Relaxed crystal structures

CsNdZnTe3 (Cmcm), relaxed in r2SCAN+rVV10:
{"group": "Cmcm", "cell": {"a": 4.471, "b": 16.694, "c": 11.918}, "sites": [["Cs", "4c", 0, 0.2574, 0.25], ["Nd", "4a", 0, 0, 0], ["Zn", "4c", 0, 0.5407, 0.25], ["Te", "4c", 0, 0.9418, 0.25], ["Te", "8f", 0, 0.3736, 0.5635]]}

CsErZnTe3 (Cmcm), relaxed in r2SCAN+rVV10:
{"group": "Cmcm", "cell": {"a": 4.353, "b": 16.746, "c": 11.537}, "sites": [["Cs", "4c", 0, 0.2552, 0.25], ["Er", "4a", 0, 0, 0], ["Zn", "4c", 0, 0.5402, 0.25], ["Te", "4c", 0, 0.942, 0.25], ["Te", "8f", 0, 0.3779, 0.5555]]}
